Relaxed structures from a DFT study of these cases:
- Si2H6 adsorbed on Si0.5Ge0.5(100)-(2×1), with one H on each dimer atom
- the reaction Ge-H* + Si2H6 → Ge-SiH2(SiH3)* + H2 on Si0.5Ge0.5(100)-(2×1), with one H on each dimer atom
- the reaction Si2H6 → SiH2(SiH3)* + H* (opening one of the surface's Si-Ge bonds) on Si0.5Ge0.5(100)-(2×1), with one H on each dimer atom
- the reaction Ge-H* + Si2H6 → Ge-SiH3* + SiH4 on Si0.5Ge0.5(100)-(2×1), with one H on each dimer atom
- the reaction Si-H* + Si2H6 → Si-SiH2(SiH3)* + H2 on Si0.5Ge0.5(100)-(2×1), with one H on each dimer atom

They can include metastable forms and reference structures, such as a clean host or a free molecule. Learned potentials proposed many of the starting structures, and made any amorphous part.

A slab (Ge28H30Si30), relaxed in r2SCAN+rVV10 with the first 32 atoms held:
88
Lattice="11.0667 0 0 0 11.0667 0 0 0 30" pbc="T T F"
H 3.598 0.842 6.015
H 9.121 0.841 6.006
H 4.704 1.916 6.021
H 10.257 1.954 6.036
H 0.807 3.582 6.037
H 6.372 3.599 6.017
H 1.93 4.685 6.029
H 7.483 4.721 6.046
H 9.133 6.326 6.044
H 3.584 6.371 6
H 4.724 7.488 6.036
H 10.237 7.505 6.044
H 0.831 9.102 6.049
H 6.342 9.119 6.042
H 1.928 10.234 6.017
H 7.467 10.225 6.018
Ge 2.767 0 6.959
Ge 8.3 0 6.959
Si 0 2.767 6.959
Ge 5.533 2.767 6.959
Ge 2.767 5.533 6.959
Si 8.3 5.533 6.959
Si 0 8.3 6.959
Si 5.533 8.3 6.959
Si 1.383 1.383 8.343
Ge 6.917 1.383 8.343
Si 4.15 4.15 8.343
Ge 9.683 4.15 8.343
Si 1.383 6.917 8.343
Si 6.917 6.917 8.343
Ge 4.15 9.683 8.343
Ge 9.683 9.683 8.343
Si 2.724 2.806 9.676
Si 0.05 5.512 9.704
Ge 5.533 5.533 9.72
Ge 2.753 8.278 9.741
Si 8.258 8.303 9.689
Si 5.549 11.047 9.715
Ge 11.065 0.047 9.759
Ge 8.334 2.741 9.786
Ge 4.117 1.383 10.986
Ge 9.665 6.899 10.987
Si 1.367 4.127 11.138
Si 6.934 4.164 11.056
Si 1.396 9.702 11.054
Si 9.72 1.403 11.229
Ge 4.158 6.915 11.22
Ge 6.906 9.666 11.169
Ge 5.537 2.776 12.361
Si 8.278 5.542 12.357
Ge 11.054 8.326 12.36
Si 2.767 11.056 12.357
Si 0.038 2.766 12.589
Ge 2.726 5.489 12.621
Si 5.533 8.301 12.634
Ge 8.346 11.063 12.628
Si 1.459 1.284 13.831
Si 6.981 6.837 13.838
Si 4.08 9.767 13.831
Ge 6.837 1.44 13.924
Ge 4.23 4.074 13.948
Ge 9.628 4.239 13.858
Ge 1.285 6.99 13.93
Si 9.783 9.616 13.904
Si 5.015 0.439 15.096
Ge 3.285 2.155 15.129
Si 6.064 5.077 15.116
Si 10.501 6.077 15.118
Ge 8.78 7.802 15.105
Ge 2.267 8.875 15.128
Si 0.51 10.588 15.077
Ge 7.773 3.324 15.164
H 0.144 2.938 16.409
H 2.563 5.328 16.396
H 5.361 0.032 16.489
H 5.719 5.493 16.507
H 10.808 5.716 16.535
H 8.363 8.166 16.538
H 0.161 10.992 16.471
H 2.897 2.468 16.585
H 8.178 2.976 16.605
H 2.67 8.532 16.57
Si 0.518 3.314 17.8
Si 2.197 4.958 17.791
H 0.981 2.09 18.502
H 10.365 3.818 18.485
H 3.422 4.467 18.474
H 1.73 6.187 18.485

A slab (Ge28H30Si30), relaxed in r2SCAN+rVV10 with the first 32 atoms held:
88
Lattice="11.0667 0 0 0 11.0667 0 0 0 30" pbc="T T F"
H 3.598 0.842 6.015
H 9.121 0.841 6.006
H 4.704 1.916 6.021
H 10.257 1.954 6.036
H 0.807 3.582 6.037
H 6.372 3.599 6.017
H 1.93 4.685 6.029
H 7.483 4.721 6.046
H 9.133 6.326 6.044
H 3.584 6.371 6
H 4.724 7.488 6.036
H 10.237 7.505 6.044
H 0.831 9.102 6.049
H 6.342 9.119 6.042
H 1.928 10.234 6.017
H 7.467 10.225 6.018
Ge 2.767 0 6.959
Ge 8.3 0 6.959
Si 0 2.767 6.959
Ge 5.533 2.767 6.959
Ge 2.767 5.533 6.959
Si 8.3 5.533 6.959
Si 0 8.3 6.959
Si 5.533 8.3 6.959
Si 1.383 1.383 8.343
Ge 6.917 1.383 8.343
Si 4.15 4.15 8.343
Ge 9.683 4.15 8.343
Si 1.383 6.917 8.343
Si 6.917 6.917 8.343
Ge 4.15 9.683 8.343
Ge 9.683 9.683 8.343
Si 2.725 2.807 9.674
Si 0.051 5.513 9.702
Ge 5.533 5.534 9.722
Ge 2.754 8.278 9.743
Si 8.257 8.303 9.688
Si 5.549 11.045 9.714
Ge 11.065 0.045 9.76
Ge 8.332 2.741 9.787
Ge 4.118 1.383 10.983
Ge 9.664 6.899 10.984
Si 1.372 4.132 11.134
Si 6.934 4.164 11.061
Si 1.396 9.702 11.057
Si 9.715 1.398 11.228
Ge 4.164 6.921 11.225
Ge 6.901 9.661 11.169
Ge 5.534 2.773 12.361
Si 8.28 5.545 12.358
Ge 11.051 8.323 12.36
Si 2.77 11.057 12.357
Si 0.041 2.769 12.572
Ge 2.733 5.495 12.621
Ge 8.336 11.054 12.627
Si 5.535 8.303 12.652
Si 1.459 1.296 13.815
Ge 9.642 4.239 13.844
Si 4.08 9.779 13.848
Ge 6.826 1.428 13.923
Ge 4.228 4.073 13.949
Si 6.993 6.837 13.854
Ge 1.283 6.988 13.929
Si 9.773 9.606 13.904
Si 4.993 0.462 15.117
Ge 3.256 2.18 15.148
Ge 7.797 3.302 15.143
Si 6.091 5.047 15.098
Si 10.525 6.049 15.138
Ge 8.803 7.783 15.126
Ge 2.238 8.9 15.108
Si 0.489 10.61 15.056
H 2.948 5.748 16.403
H 5.356 8.153 16.401
H 5.351 0.058 16.508
H 5.78 5.415 16.512
H 10.866 5.647 16.533
H 0.15 11.016 16.453
H 2.825 2.525 16.582
H 8.197 2.967 16.589
H 8.385 8.158 16.555
H 2.596 8.589 16.573
Si 3.33 6.113 17.795
Si 4.989 7.777 17.793
H 3.822 4.885 18.472
H 2.11 6.585 18.499
H 6.216 7.293 18.478
H 4.51 8.999 18.491

A slab (Ge28H30Si30), relaxed in r2SCAN+rVV10 with the first 32 atoms held:
88
Lattice="11.0667 0 0 0 11.0667 0 0 0 30" pbc="T T F"
H 3.598 0.842 6.015
H 9.121 0.841 6.006
H 4.704 1.916 6.021
H 10.257 1.954 6.036
H 0.807 3.582 6.037
H 6.372 3.599 6.017
H 1.93 4.685 6.029
H 7.483 4.721 6.046
H 9.133 6.326 6.044
H 3.584 6.371 6
H 4.724 7.488 6.036
H 10.237 7.505 6.044
H 0.831 9.102 6.049
H 6.342 9.119 6.042
H 1.928 10.234 6.017
H 7.467 10.225 6.018
Ge 2.767 0 6.959
Ge 8.3 0 6.959
Si 0 2.767 6.959
Ge 5.533 2.767 6.959
Ge 2.767 5.533 6.959
Si 8.3 5.533 6.959
Si 0 8.3 6.959
Si 5.533 8.3 6.959
Si 1.383 1.383 8.343
Ge 6.917 1.383 8.343
Si 4.15 4.15 8.343
Ge 9.683 4.15 8.343
Si 1.383 6.917 8.343
Si 6.917 6.917 8.343
Ge 4.15 9.683 8.343
Ge 9.683 9.683 8.343
Si 2.723 2.806 9.674
Si 0.049 5.511 9.702
Ge 5.534 5.534 9.721
Ge 2.753 8.279 9.742
Si 8.258 8.304 9.687
Si 5.551 11.047 9.714
Ge 11.064 0.046 9.762
Ge 8.333 2.74 9.788
Ge 4.117 1.383 10.982
Ge 9.665 6.9 10.984
Si 1.362 4.122 11.134
Si 6.934 4.163 11.06
Si 1.395 9.702 11.058
Si 9.716 1.398 11.233
Ge 4.163 6.92 11.22
Ge 6.911 9.671 11.168
Ge 5.534 2.773 12.361
Si 8.281 5.545 12.356
Ge 11.05 8.324 12.361
Si 2.769 11.058 12.357
Si 0.034 2.761 12.589
Ge 2.725 5.487 12.605
Si 5.543 8.31 12.633
Ge 8.344 11.061 12.644
Si 1.462 1.285 13.831
Si 6.991 6.847 13.837
Si 4.091 9.776 13.83
Ge 6.825 1.439 13.935
Ge 4.217 4.074 13.936
Ge 9.63 4.241 13.857
Ge 1.284 6.977 13.917
Si 9.783 9.604 13.919
Si 4.995 0.455 15.114
Ge 7.749 3.348 15.142
Si 6.044 5.095 15.097
Si 10.525 6.051 15.139
Ge 8.798 7.78 15.126
Ge 2.286 8.853 15.107
Si 0.537 10.562 15.058
Ge 3.262 2.178 15.15
H 8.495 0.207 16.378
H 10.895 2.62 16.416
H 5.347 0.037 16.503
H 5.705 5.5 16.493
H 10.871 5.658 16.535
H 0.233 10.932 16.473
H 2.843 2.528 16.586
H 8.122 3.038 16.604
H 8.368 8.148 16.553
H 2.677 8.518 16.555
Si 8.874 0.552 17.776
Si 10.531 2.217 17.802
H 9.364 10.381 18.437
H 7.651 1.012 18.484
H 0.693 1.721 18.475
H 10.053 3.425 18.524

A slab (Ge28H30Si30), relaxed in r2SCAN+rVV10 with the first 32 atoms held:
88
Lattice="11.0667 0 0 0 11.0667 0 0 0 30" pbc="T T F"
H 3.598 0.842 6.015
H 9.121 0.841 6.006
H 4.704 1.916 6.021
H 10.257 1.954 6.036
H 0.807 3.582 6.037
H 6.372 3.599 6.017
H 1.93 4.685 6.029
H 7.483 4.721 6.046
H 9.133 6.326 6.044
H 3.584 6.371 6
H 4.724 7.488 6.036
H 10.237 7.505 6.044
H 0.831 9.102 6.049
H 6.342 9.119 6.042
H 1.928 10.234 6.017
H 7.467 10.225 6.018
Ge 2.767 0 6.959
Ge 8.3 0 6.959
Si 0 2.767 6.959
Ge 5.533 2.767 6.959
Ge 2.767 5.533 6.959
Si 8.3 5.533 6.959
Si 0 8.3 6.959
Si 5.533 8.3 6.959
Si 1.383 1.383 8.343
Ge 6.917 1.383 8.343
Si 4.15 4.15 8.343
Ge 9.683 4.15 8.343
Si 1.383 6.917 8.343
Si 6.917 6.917 8.343
Ge 4.15 9.683 8.343
Ge 9.683 9.683 8.343
Si 2.724 2.806 9.676
Si 0.05 5.512 9.704
Ge 5.532 5.533 9.72
Ge 2.753 8.278 9.741
Si 8.258 8.303 9.689
Si 5.549 11.047 9.715
Ge 11.065 0.047 9.759
Ge 8.334 2.741 9.786
Ge 4.117 1.383 10.986
Ge 9.665 6.899 10.987
Si 1.366 4.127 11.139
Si 6.934 4.163 11.057
Si 1.396 9.703 11.054
Si 9.72 1.403 11.229
Ge 4.158 6.915 11.22
Ge 6.906 9.666 11.169
Ge 5.537 2.776 12.361
Si 8.278 5.542 12.357
Ge 11.054 8.326 12.36
Si 2.766 11.056 12.357
Si 0.038 2.766 12.59
Ge 2.726 5.489 12.621
Si 5.533 8.301 12.634
Ge 8.345 11.063 12.628
Si 1.459 1.284 13.831
Si 6.981 6.837 13.838
Si 4.08 9.767 13.832
Ge 6.837 1.439 13.924
Ge 4.229 4.074 13.949
Ge 9.628 4.239 13.858
Ge 1.285 6.989 13.93
Si 9.783 9.616 13.904
Si 5.015 0.438 15.096
Ge 3.285 2.155 15.13
Si 6.064 5.077 15.116
Si 10.5 6.076 15.118
Ge 8.78 7.802 15.105
Ge 2.267 8.874 15.128
Si 0.51 10.587 15.077
Ge 7.773 3.324 15.164
H 0.147 2.938 16.394
H 2.571 5.324 16.413
H 5.361 0.031 16.49
H 5.718 5.493 16.507
H 10.809 5.716 16.534
H 8.364 8.166 16.538
H 0.161 10.991 16.471
H 2.897 2.467 16.587
H 8.177 2.975 16.605
H 2.67 8.53 16.57
Si 0.505 3.311 17.79
Si 2.184 4.955 17.803
H 0.96 2.084 18.494
H 10.345 3.813 18.462
H 3.399 4.464 18.505
H 1.706 6.185 18.486

A slab (Ge28H30Si30), relaxed in r2SCAN+rVV10 with the first 32 atoms held:
88
Lattice="11.0667 0 0 0 11.0667 0 0 0 30" pbc="T T F"
H 3.598 0.842 6.015
H 9.121 0.841 6.006
H 4.704 1.916 6.021
H 10.257 1.954 6.036
H 0.807 3.582 6.037
H 6.372 3.599 6.017
H 1.93 4.685 6.029
H 7.483 4.721 6.046
H 9.133 6.326 6.044
H 3.584 6.371 6
H 4.724 7.488 6.036
H 10.237 7.505 6.044
H 0.831 9.102 6.049
H 6.342 9.119 6.042
H 1.928 10.234 6.017
H 7.467 10.225 6.018
Ge 2.767 0 6.959
Ge 8.3 0 6.959
Si 0 2.767 6.959
Ge 5.533 2.767 6.959
Ge 2.767 5.533 6.959
Si 8.3 5.533 6.959
Si 0 8.3 6.959
Si 5.533 8.3 6.959
Si 1.383 1.383 8.343
Ge 6.917 1.383 8.343
Si 4.15 4.15 8.343
Ge 9.683 4.15 8.343
Si 1.383 6.917 8.343
Si 6.917 6.917 8.343
Ge 4.15 9.683 8.343
Ge 9.683 9.683 8.343
Si 2.725 2.806 9.675
Si 0.049 5.513 9.703
Ge 5.534 5.535 9.72
Ge 2.755 8.279 9.741
Si 8.257 8.303 9.69
Si 5.55 11.046 9.716
Ge 11.063 0.045 9.759
Ge 8.332 2.74 9.786
Ge 4.117 1.383 10.987
Ge 9.664 6.9 10.988
Si 1.367 4.127 11.133
Si 6.934 4.164 11.057
Si 1.396 9.702 11.054
Si 9.71 1.393 11.228
Ge 4.169 6.926 11.22
Ge 6.905 9.666 11.174
Ge 5.537 2.776 12.361
Si 8.278 5.542 12.358
Ge 11.053 8.327 12.361
Si 2.768 11.054 12.357
Si 0.032 2.759 12.571
Ge 2.734 5.497 12.604
Ge 8.337 11.055 12.644
Si 5.54 8.308 12.652
Si 1.449 1.286 13.814
Ge 9.631 4.227 13.843
Si 4.078 9.776 13.848
Ge 6.826 1.441 13.936
Ge 4.228 4.086 13.935
Si 6.991 6.834 13.854
Ge 1.296 6.988 13.915
Si 9.783 9.606 13.919
Si 4.967 0.488 15.095
Ge 3.237 2.202 15.127
Si 6.065 5.072 15.118
Si 10.548 6.028 15.117
Ge 8.828 7.753 15.107
Ge 2.262 8.875 15.129
Si 0.51 10.592 15.076
Ge 7.778 3.323 15.163
H 5.698 8.458 16.396
H 8.102 10.876 16.422
H 5.281 0.121 16.508
H 5.714 5.475 16.511
H 10.883 5.637 16.517
H 0.167 11.009 16.468
H 2.819 2.538 16.567
H 8.192 2.979 16.603
H 8.447 8.085 16.561
H 2.653 8.526 16.573
Si 6.049 8.84 17.791
Si 7.705 10.507 17.808
H 7.204 0.665 18.485
H 6.519 7.621 18.499
H 4.814 9.326 18.461
H 8.92 10.036 18.524

A slab (Ge28H28Si30), relaxed in r2SCAN+rVV10 with the first 32 atoms held:
86
Lattice="11.0667 0 0 0 11.0667 0 0 0 30" pbc="T T F"
H 3.598 0.842 6.015
H 9.121 0.841 6.006
H 4.704 1.916 6.021
H 10.257 1.954 6.036
H 0.807 3.582 6.037
H 6.372 3.599 6.017
H 1.93 4.685 6.029
H 7.483 4.721 6.046
H 9.133 6.326 6.044
H 3.584 6.371 6
H 4.724 7.488 6.036
H 10.237 7.505 6.044
H 0.831 9.102 6.049
H 6.342 9.119 6.042
H 1.928 10.234 6.017
H 7.467 10.225 6.018
Ge 2.767 0 6.959
Ge 8.3 0 6.959
Si 0 2.767 6.959
Ge 5.533 2.767 6.959
Ge 2.767 5.533 6.959
Si 8.3 5.533 6.959
Si 0 8.3 6.959
Si 5.533 8.3 6.959
Si 1.383 1.383 8.343
Ge 6.917 1.383 8.343
Si 4.15 4.15 8.343
Ge 9.683 4.15 8.343
Si 1.383 6.917 8.343
Si 6.917 6.917 8.343
Ge 4.15 9.683 8.343
Ge 9.683 9.683 8.343
Si 2.724 2.808 9.676
Si 0.05 5.512 9.701
Ge 5.533 5.533 9.722
Ge 2.751 8.277 9.742
Si 8.259 8.304 9.688
Si 5.55 11.048 9.713
Ge 11.064 0.045 9.762
Ge 8.333 2.737 9.784
Ge 4.12 1.384 10.985
Ge 9.667 6.901 10.982
Si 1.365 4.129 11.135
Si 6.934 4.157 11.055
Si 1.394 9.7 11.059
Si 9.715 1.4 11.233
Ge 4.16 6.92 11.222
Ge 6.908 9.671 11.168
Si 8.285 5.537 12.344
Ge 5.537 2.775 12.367
Ge 11.047 8.325 12.366
Si 2.772 11.056 12.355
Si 0.035 2.768 12.584
Ge 2.724 5.493 12.617
Si 5.538 8.308 12.635
Ge 8.34 11.061 12.642
Si 1.462 1.288 13.819
Si 6.998 6.837 13.816
Si 4.085 9.774 13.84
Ge 6.831 1.442 13.941
Ge 4.224 4.079 13.945
Ge 9.629 4.245 13.856
Ge 1.278 6.988 13.933
Si 9.776 9.604 13.918
Si 4.994 0.458 15.115
Ge 3.258 2.18 15.147
Si 6.063 5.09 15.099
Si 10.507 6.065 15.144
Ge 8.771 7.794 15.141
Ge 2.268 8.875 15.122
Si 0.514 10.59 15.066
Ge 7.77 3.337 15.165
H 5.336 0.045 16.508
H 5.723 5.508 16.491
H 10.842 5.664 16.542
H 0.196 11.005 16.463
H 8.371 0.354 16.631
H 2.832 2.517 16.584
H 8.169 3.02 16.615
H 2.662 8.539 16.57
H 6.32 8.296 17.056
Si 7.797 8.386 17.24
Si 8.343 10.574 17.853
H 8.18 7.415 18.3
H 9.682 10.62 18.493
H 7.339 0.066 18.796

A slab (Ge28H28Si30), relaxed in r2SCAN+rVV10 with the first 32 atoms held:
86
Lattice="11.0667 0 0 0 11.0667 0 0 0 30" pbc="T T F"
H 3.598 0.842 6.015
H 9.121 0.841 6.006
H 4.704 1.916 6.021
H 10.257 1.954 6.036
H 0.807 3.582 6.037
H 6.372 3.599 6.017
H 1.93 4.685 6.029
H 7.483 4.721 6.046
H 9.133 6.326 6.044
H 3.584 6.371 6
H 4.724 7.488 6.036
H 10.237 7.505 6.044
H 0.831 9.102 6.049
H 6.342 9.119 6.042
H 1.928 10.234 6.017
H 7.467 10.225 6.018
Ge 2.767 0 6.959
Ge 8.3 0 6.959
Si 0 2.767 6.959
Ge 5.533 2.767 6.959
Ge 2.767 5.533 6.959
Si 8.3 5.533 6.959
Si 0 8.3 6.959
Si 5.533 8.3 6.959
Si 1.383 1.383 8.343
Ge 6.917 1.383 8.343
Si 4.15 4.15 8.343
Ge 9.683 4.15 8.343
Si 1.383 6.917 8.343
Si 6.917 6.917 8.343
Ge 4.15 9.683 8.343
Ge 9.683 9.683 8.343
Si 2.724 2.807 9.677
Si 0.05 5.512 9.702
Ge 5.533 5.533 9.722
Ge 2.752 8.277 9.742
Si 8.259 8.304 9.689
Si 5.549 11.048 9.714
Ge 11.064 0.045 9.763
Ge 8.332 2.737 9.785
Ge 4.12 1.384 10.986
Ge 9.666 6.901 10.984
Si 1.365 4.129 11.136
Si 6.934 4.158 11.057
Si 1.393 9.699 11.06
Si 9.715 1.4 11.234
Ge 4.16 6.92 11.223
Ge 6.908 9.671 11.169
Si 8.284 5.538 12.349
Ge 5.537 2.775 12.368
Ge 11.047 8.324 12.368
Si 2.771 11.056 12.356
Si 0.035 2.767 12.586
Ge 2.724 5.493 12.618
Si 5.538 8.308 12.636
Ge 8.34 11.061 12.644
Si 1.461 1.288 13.821
Si 6.997 6.839 13.824
Si 4.085 9.774 13.841
Ge 6.83 1.442 13.943
Ge 4.224 4.078 13.947
Ge 9.628 4.244 13.86
Ge 1.279 6.988 13.934
Si 9.776 9.602 13.92
Si 4.993 0.458 15.116
Ge 3.258 2.18 15.149
Si 6.063 5.089 15.103
Si 10.509 6.064 15.147
Ge 8.774 7.793 15.147
Ge 2.269 8.874 15.125
Si 0.515 10.588 15.069
Ge 7.769 3.336 15.169
H 5.335 0.042 16.509
H 8.358 0.34 16.527
H 5.722 5.504 16.496
H 10.845 5.664 16.545
H 0.197 11.001 16.466
H 2.831 2.516 16.587
H 8.165 3.02 16.62
H 2.662 8.54 16.573
H 6.355 8.239 17.127
Si 7.831 8.395 17.259
Si 8.314 10.621 17.788
H 8.289 7.475 18.335
H 9.635 10.726 18.457
H 7.275 0.136 18.675

A slab (Ge28H26Si29), relaxed in r2SCAN+rVV10 with the first 32 atoms held:
83
Lattice="11.0667 0 0 0 11.0667 0 0 0 30" pbc="T T F"
H 3.598 0.842 6.015
H 9.121 0.841 6.006
H 4.704 1.916 6.021
H 10.257 1.954 6.036
H 0.807 3.582 6.037
H 6.372 3.599 6.017
H 1.93 4.685 6.029
H 7.483 4.721 6.046
H 9.133 6.326 6.044
H 3.584 6.371 6
H 4.724 7.488 6.036
H 10.237 7.505 6.044
H 0.831 9.102 6.049
H 6.342 9.119 6.042
H 1.928 10.234 6.017
H 7.467 10.225 6.018
Ge 2.767 0 6.959
Ge 8.3 0 6.959
Si 0 2.767 6.959
Ge 5.533 2.767 6.959
Ge 2.767 5.533 6.959
Si 8.3 5.533 6.959
Si 0 8.3 6.959
Si 5.533 8.3 6.959
Si 1.383 1.383 8.343
Ge 6.917 1.383 8.343
Si 4.15 4.15 8.343
Ge 9.683 4.15 8.343
Si 1.383 6.917 8.343
Si 6.917 6.917 8.343
Ge 4.15 9.683 8.343
Ge 9.683 9.683 8.343
Si 2.724 2.807 9.675
Si 0.049 5.513 9.703
Ge 5.533 5.534 9.721
Ge 2.754 8.278 9.741
Si 8.258 8.303 9.689
Si 5.549 11.046 9.714
Ge 11.064 0.046 9.761
Ge 8.334 2.74 9.786
Ge 4.118 1.383 10.984
Ge 9.665 6.9 10.987
Si 1.365 4.128 11.136
Si 6.937 4.164 11.057
Si 1.395 9.701 11.055
Si 9.716 1.399 11.231
Ge 4.162 6.92 11.222
Ge 6.905 9.667 11.17
Ge 5.539 2.774 12.358
Si 8.28 5.544 12.359
Ge 11.053 8.324 12.361
Si 2.768 11.056 12.355
Si 0.036 2.766 12.584
Ge 2.727 5.493 12.614
Si 5.536 8.306 12.642
Ge 8.34 11.06 12.635
Si 1.462 1.288 13.821
Si 6.987 6.838 13.844
Si 4.078 9.776 13.838
Ge 6.828 1.44 13.932
Ge 4.226 4.07 13.935
Ge 9.631 4.239 13.856
Ge 1.284 6.987 13.929
Si 9.78 9.609 13.909
Si 4.988 0.463 15.105
Si 6.059 5.076 15.11
Si 10.52 6.056 15.136
Ge 8.795 7.786 15.118
Ge 2.263 8.878 15.124
Si 0.508 10.594 15.07
Ge 3.251 2.186 15.161
Ge 7.772 3.326 15.161
H 5.341 0.05 16.497
H 5.712 5.488 16.502
H 10.852 5.668 16.537
H 8.371 8.158 16.547
H 0.158 11.004 16.462
H 8.177 2.984 16.605
H 2.661 8.539 16.57
H 1.589 3.823 17.339
Si 2.63 2.764 17.375
H 2.096 1.583 18.098
H 3.818 3.28 18.102

A slab (Ge28H26Si29), relaxed in r2SCAN+rVV10 with the first 32 atoms held:
83
Lattice="11.0667 0 0 0 11.0667 0 0 0 30" pbc="T T F"
H 3.598 0.842 6.015
H 9.121 0.841 6.006
H 4.704 1.916 6.021
H 10.257 1.954 6.036
H 0.807 3.582 6.037
H 6.372 3.599 6.017
H 1.93 4.685 6.029
H 7.483 4.721 6.046
H 9.133 6.326 6.044
H 3.584 6.371 6
H 4.724 7.488 6.036
H 10.237 7.505 6.044
H 0.831 9.102 6.049
H 6.342 9.119 6.042
H 1.928 10.234 6.017
H 7.467 10.225 6.018
Ge 2.767 0 6.959
Ge 8.3 0 6.959
Si 0 2.767 6.959
Ge 5.533 2.767 6.959
Ge 2.767 5.533 6.959
Si 8.3 5.533 6.959
Si 0 8.3 6.959
Si 5.533 8.3 6.959
Si 1.383 1.383 8.343
Ge 6.917 1.383 8.343
Si 4.15 4.15 8.343
Ge 9.683 4.15 8.343
Si 1.383 6.917 8.343
Si 6.917 6.917 8.343
Ge 4.15 9.683 8.343
Ge 9.683 9.683 8.343
Si 2.724 2.807 9.675
Si 0.05 5.513 9.703
Ge 5.533 5.534 9.721
Ge 2.754 8.278 9.741
Si 8.258 8.303 9.689
Si 5.549 11.046 9.714
Ge 11.064 0.046 9.76
Ge 8.334 2.74 9.786
Ge 4.118 1.383 10.984
Ge 9.665 6.9 10.987
Si 1.366 4.128 11.135
Si 6.936 4.164 11.057
Si 1.396 9.701 11.054
Si 9.716 1.399 11.23
Ge 4.162 6.92 11.222
Ge 6.905 9.667 11.17
Ge 5.539 2.774 12.358
Si 8.28 5.544 12.358
Ge 11.053 8.324 12.361
Si 2.768 11.056 12.354
Si 0.037 2.766 12.583
Ge 2.727 5.493 12.615
Si 5.536 8.306 12.642
Ge 8.34 11.06 12.635
Si 1.463 1.288 13.819
Si 6.987 6.837 13.843
Si 4.078 9.776 13.837
Ge 6.828 1.44 13.931
Ge 4.226 4.07 13.936
Ge 9.631 4.239 13.855
Ge 1.285 6.987 13.928
Si 9.78 9.609 13.908
Si 4.99 0.462 15.104
Si 6.06 5.075 15.11
Si 10.52 6.056 15.134
Ge 8.795 7.786 15.117
Ge 2.262 8.879 15.124
Si 0.507 10.594 15.068
Ge 3.252 2.184 15.16
Ge 7.774 3.325 15.16
H 5.342 0.049 16.496
H 5.714 5.489 16.502
H 10.852 5.667 16.536
H 8.371 8.158 16.546
H 0.157 11.005 16.46
H 8.181 2.982 16.603
H 2.661 8.539 16.57
H 1.549 3.786 17.331
Si 2.616 2.753 17.372
H 2.108 1.561 18.098
H 3.789 3.299 18.101

A slab (Ge28H26Si29), relaxed in r2SCAN+rVV10 with the first 32 atoms held:
83
Lattice="11.0667 0 0 0 11.0667 0 0 0 30" pbc="T T F"
H 3.598 0.842 6.015
H 9.121 0.841 6.006
H 4.704 1.916 6.021
H 10.257 1.954 6.036
H 0.807 3.582 6.037
H 6.372 3.599 6.017
H 1.93 4.685 6.029
H 7.483 4.721 6.046
H 9.133 6.326 6.044
H 3.584 6.371 6
H 4.724 7.488 6.036
H 10.237 7.505 6.044
H 0.831 9.102 6.049
H 6.342 9.119 6.042
H 1.928 10.234 6.017
H 7.467 10.225 6.018
Ge 2.767 0 6.959
Ge 8.3 0 6.959
Si 0 2.767 6.959
Ge 5.533 2.767 6.959
Ge 2.767 5.533 6.959
Si 8.3 5.533 6.959
Si 0 8.3 6.959
Si 5.533 8.3 6.959
Si 1.383 1.383 8.343
Ge 6.917 1.383 8.343
Si 4.15 4.15 8.343
Ge 9.683 4.15 8.343
Si 1.383 6.917 8.343
Si 6.917 6.917 8.343
Ge 4.15 9.683 8.343
Ge 9.683 9.683 8.343
Si 2.724 2.806 9.674
Si 0.05 5.512 9.703
Ge 5.534 5.534 9.72
Ge 2.754 8.278 9.742
Si 8.258 8.304 9.688
Si 5.549 11.046 9.715
Ge 11.064 0.045 9.76
Ge 8.333 2.74 9.787
Ge 4.117 1.383 10.984
Ge 9.665 6.901 10.985
Si 1.366 4.126 11.136
Si 6.933 4.163 11.059
Si 1.396 9.702 11.056
Si 9.716 1.397 11.23
Ge 4.164 6.919 11.222
Ge 6.906 9.667 11.171
Ge 5.534 2.774 12.361
Si 8.278 5.545 12.355
Ge 11.053 8.324 12.361
Si 2.769 11.057 12.357
Si 0.036 2.763 12.583
Ge 2.73 5.49 12.613
Si 5.539 8.306 12.643
Ge 8.342 11.058 12.638
Si 1.459 1.285 13.825
Ge 9.627 4.239 13.846
Si 6.992 6.837 13.845
Si 4.084 9.777 13.838
Ge 6.831 1.443 13.929
Ge 4.226 4.073 13.944
Ge 1.288 6.985 13.923
Si 9.783 9.606 13.914
Si 4.998 0.459 15.111
Ge 3.26 2.177 15.146
Si 6.068 5.069 15.106
Si 10.527 6.048 15.131
Ge 8.801 7.779 15.122
Ge 2.269 8.873 15.121
Si 0.513 10.587 15.073
Ge 7.784 3.319 15.179
H 5.348 0.042 16.501
H 5.723 5.481 16.5
H 10.87 5.648 16.527
H 0.174 10.991 16.469
H 2.832 2.523 16.582
H 8.377 8.15 16.552
H 2.667 8.531 16.566
H 9.663 2.019 17.422
Si 8.407 2.811 17.412
H 7.332 2.022 18.066
H 8.62 4.065 18.179
